Relaxed structures from a DFT study of butane adsorbed on hydroxylated α-Al2O3(0001), with 15.3 bridging OH per nm²

They can include metastable forms and reference structures, such as a clean host or a free molecule. Learned potentials proposed many of the starting structures, and made any amorphous part.

The free adsorbate (C4H10), relaxed in r2SCAN+rVV10:
14
C4H10
C 1.937 0.201 0.086
C 0.546 -0.315 0.428
C -0.546 0.315 -0.428
C -1.937 -0.201 -0.085
H 1.999 1.282 0.229
H 2.185 -0.006 -0.958
H 2.704 -0.262 0.709
H 0.514 -1.403 0.305
H 0.329 -0.123 1.484
H -0.33 0.122 -1.485
H -0.514 1.403 -0.306
H -1.999 -1.282 -0.229
H -2.704 0.262 -0.708
H -2.185 0.006 0.958

A slab (Al49C4H31O84), relaxed in r2SCAN+rVV10 with the first 35 atoms held:
168
Lattice="12.5758 0 0 -6.2879 10.891 0 0 0 28" pbc="T T F"
Al 0.001 0 5
Al 8.085 1.556 5
Al 3.594 3.112 5
Al -0.897 4.668 5
Al 7.187 6.224 5
Al 2.696 7.78 5
Al -1.796 9.335 5
O 11.002 0.59 5.137
O 1.299 1.069 5.137
O 3.871 1.453 5.137
O 6.511 2.146 5.137
O 9.383 2.625 5.137
O -0.621 3.009 5.137
O 2.019 3.702 5.137
O 4.892 4.181 5.137
O 7.464 4.565 5.137
O -2.472 5.258 5.137
O 0.401 5.737 5.137
O 2.972 6.121 5.137
O 5.612 6.814 5.137
O -4.091 7.293 5.137
O -1.519 7.677 5.137
O 1.121 8.369 5.137
O 3.994 8.848 5.137
O 6.565 9.233 5.137
O -3.37 9.925 5.137
O -0.498 10.404 5.137
O 2.074 10.789 5.137
Al 5.391 1.038 6.002
Al 0.899 2.594 6.002
Al 8.984 4.149 6.002
Al 4.492 5.705 6.002
Al 0.001 7.261 6.002
Al -4.49 8.817 6.002
Al 3.594 10.373 6.002
Al 2.696 0.519 6.281
Al 10.78 2.075 6.281
Al 6.289 3.631 6.281
Al 1.797 5.187 6.281
Al -2.694 6.742 6.281
Al 5.39 8.299 6.281
Al 0.899 9.854 6.281
O 4.276 0.066 7.281
O 6.789 0.559 7.278
O 9.598 0.933 7.279
O -0.216 1.621 7.28
O 2.298 2.115 7.278
O 5.106 2.489 7.279
O 7.869 3.177 7.281
O 10.382 3.671 7.278
O 0.615 4.045 7.279
O 3.377 4.733 7.281
O 5.89 5.226 7.278
O 8.7 5.6 7.279
O -1.114 6.289 7.281
O 1.399 6.783 7.279
O 4.208 7.156 7.279
O 6.97 7.844 7.28
O -3.092 8.338 7.278
O -0.283 8.712 7.279
O 2.478 9.401 7.28
O 4.992 9.895 7.277
O -4.774 10.268 7.278
Al 7.187 6.222 8.149
Al -6.286 10.89 8.149
Al 8.086 1.554 8.151
Al 3.595 3.11 8.152
Al -0.897 4.666 8.152
Al 2.696 7.778 8.151
Al -1.795 9.334 8.152
Al 5.387 1.038 8.612
Al 0.896 2.594 8.612
Al 8.981 4.149 8.611
Al 4.488 5.705 8.612
Al -0.002 7.262 8.612
Al -4.493 8.817 8.611
Al 3.591 10.374 8.611
O 8.36 0.121 9.464
O 11.186 0.478 9.467
O 1.113 0.965 9.465
O 3.869 1.677 9.465
O 6.694 2.033 9.469
O 9.197 2.52 9.467
O -0.623 3.232 9.464
O 2.203 3.59 9.469
O 4.705 4.076 9.467
O 7.462 4.787 9.463
O -2.288 5.145 9.468
O 0.214 5.632 9.467
O 2.97 6.344 9.464
O 5.795 6.7 9.467
O 8.299 7.187 9.464
O -1.521 7.9 9.464
O 1.305 8.257 9.469
O 3.807 8.744 9.465
O 6.564 9.456 9.46
O -3.187 9.813 9.469
O -0.684 10.3 9.467
Al 2.696 0.518 10.389
Al 10.781 2.073 10.387
Al 6.289 3.628 10.386
Al 1.798 5.186 10.388
Al -2.693 6.741 10.387
Al 5.39 8.297 10.383
Al 0.9 9.852 10.388
Al 12.556 0.02 10.719
Al 8.063 1.575 10.723
Al 3.571 3.132 10.724
Al -0.92 4.688 10.723
Al 7.165 6.241 10.718
Al 2.673 7.799 10.722
Al -1.819 9.356 10.723
O 6.938 0.443 11.611
O 9.604 1.098 11.569
O -0.422 1.541 11.628
O 2.445 2 11.611
O 5.113 2.656 11.569
O 7.662 3.097 11.629
O -2.045 3.554 11.61
H 8.417 3.711 11.649
O 0.621 4.211 11.569
O 3.17 4.653 11.63
O 6.043 5.111 11.614
O 8.706 5.767 11.568
O -1.322 6.209 11.629
O 1.549 6.667 11.611
O 4.215 7.326 11.569
O 6.769 7.767 11.617
O -2.945 8.223 11.611
H 7.524 8.38 11.627
O -0.277 8.878 11.568
O 2.273 9.32 11.63
O 5.145 9.778 11.606
O -4.768 10.436 11.566
O -2.219 10.877 11.629
H 4.822 0.601 11.651
H 0.331 2.155 11.651
H 3.922 5.269 11.656
H -0.568 6.824 11.651
H 3.025 9.936 11.651
H 7.333 0.158 12.438
H 2.833 1.714 12.441
H -1.65 3.27 12.438
H 6.448 4.813 12.432
H 1.947 6.382 12.437
H -2.551 7.939 12.439
H 5.547 9.487 12.428
H 9.77 1.358 12.474
H 5.277 2.918 12.475
H 0.79 4.468 12.474
H 8.873 6.024 12.474
H 4.366 7.59 12.476
H -0.109 9.135 12.474
H -4.615 10.698 12.473
H 5.831 6.816 13.882
H 7.238 8.872 13.896
H -0.073 0.288 14.044
H 4.729 9.071 14.239
H 1.53 0.265 14.788
C 5.413 7.111 14.848
C 6.799 9.232 14.834
H 4.409 6.688 14.93
C -5.774 10.756 14.865
C 5.405 8.629 14.985
H 6.026 6.655 15.63
H 7.439 8.843 15.634
H 0.091 0.241 15.8
H 4.987 8.919 15.955

A slab (Al49C4H31O84), relaxed in r2SCAN+rVV10 with the first 35 atoms held:
168
Lattice="12.5758 0 0 -6.2879 10.891 0 0 0 28" pbc="T T F"
Al 0.001 0 5
Al 8.085 1.556 5
Al 3.594 3.112 5
Al -0.897 4.668 5
Al 7.187 6.224 5
Al 2.696 7.78 5
Al -1.796 9.335 5
O 11.002 0.59 5.137
O 1.299 1.069 5.137
O 3.871 1.453 5.137
O 6.511 2.146 5.137
O 9.383 2.625 5.137
O -0.621 3.009 5.137
O 2.019 3.702 5.137
O 4.892 4.181 5.137
O 7.464 4.565 5.137
O -2.472 5.258 5.137
O 0.401 5.737 5.137
O 2.972 6.121 5.137
O 5.612 6.814 5.137
O -4.091 7.293 5.137
O -1.519 7.677 5.137
O 1.121 8.369 5.137
O 3.994 8.848 5.137
O 6.565 9.233 5.137
O -3.37 9.925 5.137
O -0.498 10.404 5.137
O 2.074 10.789 5.137
Al 5.391 1.038 6.002
Al 0.899 2.594 6.002
Al 8.984 4.149 6.002
Al 4.492 5.705 6.002
Al 0.001 7.261 6.002
Al -4.49 8.817 6.002
Al 3.594 10.373 6.002
Al 2.696 0.519 6.281
Al 10.78 2.075 6.281
Al 6.289 3.631 6.281
Al 1.797 5.187 6.281
Al -2.694 6.743 6.281
Al 5.39 8.299 6.281
Al 0.899 9.854 6.281
O 4.275 0.066 7.281
O 6.789 0.559 7.278
O 9.598 0.933 7.279
O -0.216 1.621 7.281
O 2.297 2.115 7.278
O 5.106 2.489 7.279
O 7.868 3.177 7.281
O 10.382 3.671 7.278
O 0.614 4.045 7.279
O 3.377 4.732 7.28
O 5.89 5.227 7.278
O 8.699 5.601 7.279
O -1.115 6.289 7.28
O 1.399 6.783 7.278
O 4.208 7.156 7.278
O 6.97 7.845 7.281
O -3.092 8.339 7.278
O -0.284 8.713 7.279
O 2.478 9.401 7.28
O 4.992 9.895 7.278
O -4.775 10.268 7.279
Al 2.696 7.778 8.15
Al 8.086 1.554 8.152
Al 3.594 3.11 8.15
Al -0.897 4.667 8.15
Al 7.187 6.222 8.151
Al -1.796 9.334 8.151
Al -6.287 10.89 8.152
Al 5.387 1.038 8.612
Al 0.895 2.594 8.611
Al 8.98 4.15 8.612
Al 4.489 5.706 8.611
Al -0.003 7.262 8.611
Al -4.494 8.818 8.612
Al 3.59 10.374 8.612
O 8.36 0.12 9.464
O 11.185 0.478 9.469
O 1.112 0.965 9.467
O 3.868 1.677 9.464
O 6.694 2.033 9.469
O 9.196 2.52 9.467
O -0.623 3.233 9.464
O 2.201 3.589 9.468
O 4.706 4.076 9.466
O 7.461 4.788 9.464
O -2.29 5.146 9.467
O 0.212 5.632 9.463
O 2.97 6.344 9.46
O 5.796 6.701 9.468
O 8.297 7.188 9.466
O -1.522 7.901 9.463
O 1.304 8.258 9.467
O 3.806 8.744 9.465
O 6.563 9.456 9.464
O -3.187 9.813 9.468
O -0.685 10.3 9.467
Al 2.695 0.518 10.388
Al 10.78 2.074 10.388
Al 6.289 3.629 10.386
Al 1.796 5.185 10.384
Al -2.695 6.741 10.385
Al 5.39 8.297 10.387
Al 0.899 9.852 10.387
Al 12.553 0.021 10.724
Al 8.062 1.576 10.723
Al 3.571 3.131 10.721
Al -0.921 4.688 10.72
Al 7.163 6.245 10.723
Al 2.673 7.799 10.72
Al -1.819 9.356 10.723
O 6.938 0.442 11.611
O 9.604 1.1 11.569
O -0.424 1.543 11.63
O 2.446 2.001 11.611
O 5.112 2.656 11.568
O 7.662 3.098 11.629
O -2.046 3.557 11.611
H 8.416 3.711 11.649
O 0.618 4.216 11.573
O 3.174 4.656 11.621
O 6.041 5.11 11.615
H 3.926 5.274 11.634
O 8.705 5.768 11.568
O -1.321 6.212 11.624
O 1.547 6.665 11.601
H -0.57 6.831 11.635
O 4.214 7.323 11.562
O 6.762 7.765 11.629
O -2.945 8.223 11.61
O -0.278 8.877 11.57
O 2.271 9.318 11.63
O 5.139 9.779 11.61
O -4.769 10.435 11.569
O -2.22 10.877 11.629
H 4.821 0.601 11.65
H 0.329 2.158 11.654
H 7.515 8.38 11.651
H 3.026 9.931 11.653
H 7.336 0.157 12.437
H 2.841 1.716 12.438
H -1.647 3.273 12.437
H 6.45 4.819 12.434
H 1.938 6.376 12.428
H -2.549 7.938 12.437
H 5.531 9.489 12.438
H 9.772 1.358 12.474
H 5.279 2.917 12.473
H 0.76 4.5 12.476
H 8.873 6.026 12.474
H 4.385 7.564 12.472
H -0.113 9.143 12.475
H -4.601 10.692 12.475
H 2.277 4.938 14.002
H 4.547 5.993 13.982
H 0.15 6.328 13.974
H 2.476 7.466 14.087
H -0.1 4.815 14.843
C 1.962 5.521 14.878
C 0.456 5.756 14.855
C 4.273 6.56 14.877
C 2.77 6.815 14.921
H 4.846 7.491 14.876
H 2.227 4.908 15.747
H 4.596 5.978 15.744
H 0.135 6.313 15.739
H 2.512 7.371 15.829

A slab (Al49C4H31O84), relaxed in r2SCAN+rVV10 with the first 35 atoms held:
168
Lattice="12.5758 0 0 -6.2879 10.891 0 0 0 28" pbc="T T F"
Al 0.001 0 5
Al 8.085 1.556 5
Al 3.594 3.112 5
Al -0.897 4.668 5
Al 7.187 6.224 5
Al 2.696 7.78 5
Al -1.796 9.335 5
O 11.002 0.59 5.137
O 1.299 1.069 5.137
O 3.871 1.453 5.137
O 6.511 2.146 5.137
O 9.383 2.625 5.137
O -0.621 3.009 5.137
O 2.019 3.702 5.137
O 4.892 4.181 5.137
O 7.464 4.565 5.137
O -2.472 5.258 5.137
O 0.401 5.737 5.137
O 2.972 6.121 5.137
O 5.612 6.814 5.137
O -4.091 7.293 5.137
O -1.519 7.677 5.137
O 1.121 8.369 5.137
O 3.994 8.848 5.137
O 6.565 9.233 5.137
O -3.37 9.925 5.137
O -0.498 10.404 5.137
O 2.074 10.789 5.137
Al 5.391 1.038 6.002
Al 0.899 2.594 6.002
Al 8.984 4.149 6.002
Al 4.492 5.705 6.002
Al 0.001 7.261 6.002
Al -4.49 8.817 6.002
Al 3.594 10.373 6.002
Al 2.696 0.519 6.281
Al 10.78 2.075 6.281
Al 6.289 3.631 6.281
Al 1.797 5.187 6.281
Al -2.694 6.743 6.281
Al 5.39 8.298 6.281
Al 0.899 9.854 6.281
O 4.276 0.065 7.281
O 6.789 0.559 7.278
O 9.598 0.933 7.279
O -0.216 1.621 7.28
O 2.297 2.115 7.278
O 5.107 2.489 7.279
O 7.868 3.177 7.281
O 10.382 3.671 7.278
O 0.615 4.045 7.279
O 3.377 4.733 7.281
O 5.89 5.227 7.278
O 8.699 5.601 7.279
O -1.114 6.289 7.28
O 1.399 6.783 7.279
O 4.208 7.156 7.279
O 6.97 7.845 7.281
O -3.092 8.338 7.278
O -0.283 8.712 7.279
O 2.479 9.4 7.281
O 4.992 9.894 7.278
O -4.775 10.268 7.279
Al 3.595 3.11 8.15
Al -6.287 10.89 8.15
Al 8.086 1.555 8.151
Al -0.897 4.667 8.151
Al 7.188 6.222 8.151
Al 2.696 7.778 8.152
Al -1.795 9.334 8.151
Al 5.388 1.038 8.611
Al 0.896 2.594 8.611
Al 8.981 4.15 8.611
Al 4.489 5.706 8.612
Al -0.003 7.262 8.612
Al -4.493 8.817 8.611
Al 3.59 10.373 8.612
O 8.36 0.121 9.465
O 11.185 0.477 9.468
O 1.112 0.964 9.464
O 3.869 1.677 9.462
O 6.695 2.034 9.468
O 9.197 2.52 9.466
O -0.624 3.233 9.463
O 2.203 3.59 9.468
O 4.706 4.076 9.465
O 7.462 4.788 9.464
O -2.288 5.146 9.467
O 0.214 5.633 9.466
O 2.97 6.344 9.464
O 5.796 6.701 9.468
O 8.298 7.188 9.466
O -1.521 7.9 9.464
O 1.305 8.257 9.469
O 3.807 8.743 9.467
O 6.563 9.455 9.463
O -3.187 9.813 9.468
O -0.684 10.3 9.467
Al 2.696 0.518 10.385
Al 10.78 2.074 10.385
Al 6.29 3.629 10.387
Al 1.797 5.185 10.387
Al -2.693 6.741 10.387
Al 5.39 8.296 10.387
Al 0.9 9.852 10.388
Al 12.555 0.017 10.719
Al 8.063 1.576 10.722
Al 3.573 3.133 10.719
Al -0.92 4.689 10.722
Al 7.164 6.244 10.723
Al 2.673 7.798 10.724
Al -1.819 9.356 10.723
O 6.939 0.443 11.611
H 4.823 0.601 11.649
O 9.605 1.1 11.571
O -0.42 1.544 11.619
O 2.45 2.001 11.61
H 0.335 2.157 11.636
O 5.113 2.655 11.568
O 7.662 3.097 11.628
O -2.049 3.557 11.606
H 8.415 3.712 11.648
O 0.62 4.212 11.567
O 3.172 4.653 11.626
O 6.04 5.111 11.61
H 3.924 5.27 11.649
O 8.705 5.767 11.568
O -1.321 6.209 11.629
O 1.548 6.665 11.612
O 4.214 7.322 11.569
O 6.764 7.765 11.629
O -2.944 8.223 11.61
H 7.517 8.38 11.65
O -0.278 8.879 11.568
O 2.272 9.32 11.63
O 5.145 9.777 11.613
O -4.768 10.437 11.567
O -2.219 10.879 11.629
H -0.568 6.823 11.651
H 3.025 9.934 11.653
H 7.334 0.158 12.438
H 2.863 1.701 12.423
H -1.669 3.286 12.445
H 6.435 4.826 12.437
H 1.94 6.377 12.44
H -2.548 7.938 12.438
H 5.549 9.483 12.433
H 9.765 1.368 12.476
H 5.279 2.914 12.474
H 0.784 4.471 12.474
H 8.873 6.027 12.474
H 4.38 7.584 12.474
H -0.109 9.134 12.474
H -4.609 10.688 12.477
H 12.146 0.288 13.911
H -0.056 2.709 13.896
H 2.221 3.734 13.997
H 1.908 1.197 14.213
C 0.506 2.696 14.835
C 1.529 3.824 14.84
H 1.045 4.803 14.776
C 0.108 0.195 14.857
H -5.712 10.099 14.899
C 1.134 1.315 14.982
H -0.222 2.845 15.64
H 11.95 0.247 15.665
H 2.12 3.818 15.76
H 1.659 1.247 15.941

A slab (Al49C4H31O84), relaxed in r2SCAN+rVV10 with the first 35 atoms held:
168
Lattice="12.5758 0 0 -6.2879 10.891 0 0 0 28" pbc="T T F"
Al 0.001 0 5
Al 8.085 1.556 5
Al 3.594 3.112 5
Al -0.897 4.668 5
Al 7.187 6.224 5
Al 2.696 7.78 5
Al -1.796 9.335 5
O 11.002 0.59 5.137
O 1.299 1.069 5.137
O 3.871 1.453 5.137
O 6.511 2.146 5.137
O 9.383 2.625 5.137
O -0.621 3.009 5.137
O 2.019 3.702 5.137
O 4.892 4.181 5.137
O 7.464 4.565 5.137
O -2.472 5.258 5.137
O 0.401 5.737 5.137
O 2.972 6.121 5.137
O 5.612 6.814 5.137
O -4.091 7.293 5.137
O -1.519 7.677 5.137
O 1.121 8.369 5.137
O 3.994 8.848 5.137
O 6.565 9.233 5.137
O -3.37 9.925 5.137
O -0.498 10.404 5.137
O 2.074 10.789 5.137
Al 5.391 1.038 6.002
Al 0.899 2.594 6.002
Al 8.984 4.149 6.002
Al 4.492 5.705 6.002
Al 0.001 7.261 6.002
Al -4.49 8.817 6.002
Al 3.594 10.373 6.002
Al 2.696 0.519 6.281
Al 10.78 2.075 6.281
Al 6.289 3.631 6.281
Al 1.797 5.187 6.281
Al -2.694 6.743 6.281
Al 5.39 8.299 6.281
Al 0.899 9.854 6.281
O 4.275 0.066 7.281
O 6.789 0.559 7.279
O 9.598 0.933 7.279
O -0.216 1.621 7.28
O 2.298 2.115 7.278
O 5.107 2.489 7.279
O 7.868 3.177 7.281
O 10.382 3.671 7.278
O 0.615 4.045 7.278
O 3.377 4.733 7.281
O 5.891 5.227 7.278
O 8.699 5.601 7.279
O -1.115 6.289 7.28
O 1.399 6.783 7.278
O 4.208 7.156 7.279
O 6.97 7.845 7.281
O -3.092 8.339 7.279
O -0.283 8.713 7.279
O 2.479 9.401 7.281
O 4.992 9.894 7.278
O -4.775 10.268 7.279
Al -0.897 4.667 8.149
Al 8.086 1.554 8.152
Al 3.594 3.11 8.152
Al 7.187 6.222 8.151
Al 2.697 7.778 8.151
Al -1.795 9.335 8.151
Al -6.287 10.89 8.151
Al 5.388 1.039 8.612
Al 0.896 2.594 8.611
Al 8.98 4.15 8.612
Al 4.489 5.706 8.612
Al -0.002 7.262 8.611
Al -4.494 8.818 8.611
Al 3.591 10.373 8.612
O 8.361 0.121 9.465
O 11.185 0.478 9.467
O 1.112 0.964 9.465
O 3.868 1.677 9.464
O 6.695 2.034 9.469
O 9.197 2.521 9.467
O -0.624 3.232 9.461
O 2.203 3.589 9.467
O 4.705 4.076 9.467
O 7.462 4.789 9.464
O -2.289 5.146 9.467
O 0.213 5.632 9.463
O 2.97 6.344 9.462
O 5.796 6.701 9.468
O 8.298 7.188 9.466
O -1.52 7.901 9.464
O 1.304 8.258 9.469
O 3.807 8.743 9.466
O 6.563 9.456 9.464
O -3.187 9.813 9.468
O -0.684 10.301 9.467
Al 2.696 0.518 10.387
Al 10.781 2.074 10.387
Al 6.289 3.629 10.388
Al 1.797 5.185 10.385
Al -2.694 6.742 10.385
Al 5.391 8.296 10.388
Al 0.9 9.853 10.388
Al 12.554 0.019 10.721
Al 8.064 1.577 10.724
Al 3.571 3.133 10.723
Al -0.921 4.686 10.718
Al 7.165 6.243 10.723
Al 2.673 7.799 10.722
Al -1.819 9.357 10.722
O 6.941 0.443 11.613
H 4.82 0.604 11.65
O 9.605 1.101 11.57
O -0.421 1.542 11.624
O 2.445 2 11.611
H 0.332 2.157 11.641
O 5.112 2.655 11.569
O 7.662 3.098 11.63
O -2.042 3.556 11.613
O 0.62 4.211 11.562
O 3.168 4.653 11.63
O 6.04 5.111 11.611
O 8.707 5.768 11.57
O -1.317 6.213 11.621
O 1.545 6.666 11.602
H -0.564 6.828 11.634
O 4.213 7.321 11.568
O 6.763 7.765 11.629
O -2.943 8.223 11.61
H 7.516 8.38 11.65
O -0.279 8.882 11.575
O 2.272 9.32 11.629
O 5.141 9.778 11.61
O -4.769 10.434 11.568
O -2.22 10.878 11.629
H 8.415 3.712 11.652
H 3.92 5.27 11.652
H 3.026 9.933 11.651
H 7.344 0.158 12.437
H 2.842 1.715 12.438
H -1.643 3.271 12.439
H 6.437 4.825 12.438
H 1.925 6.387 12.439
H -2.544 7.939 12.437
H 5.535 9.494 12.438
H 9.776 1.364 12.474
H 5.279 2.913 12.474
H 0.782 4.475 12.468
H 8.868 6.034 12.475
H 4.379 7.578 12.474
H -0.126 9.177 12.473
H -4.603 10.694 12.473
H -1.037 5.178 13.868
H 0.332 7.285 13.912
H 0.022 2.888 14.055
H 1.469 5.046 14.236
H -1.59 2.892 14.774
C -0.605 4.833 14.814
C -0.583 3.311 14.863
C 0.741 6.978 14.877
C 0.776 5.459 14.984
H 1.735 7.42 14.974
H -1.26 5.217 15.605
H 0.11 7.405 15.662
H -0.165 2.95 15.806
H 1.196 5.16 15.951
